Relaxed crystal structures

Na2AgSc3Se6 (P-31m), relaxed in r2SCAN+rVV10:
{"group": "P-31m", "cell": {"a": 6.701, "c": 6.867}, "sites": [["Ag", "1a", 0, 0, 0], ["Na", "2c", "1/3", "2/3", 0], ["Sc", "1b", 0, 0, 0.5], ["Sc", "2d", "1/3", "2/3", 0.5], ["Se", "6k", 0.3322, 0, 0.2755]]}
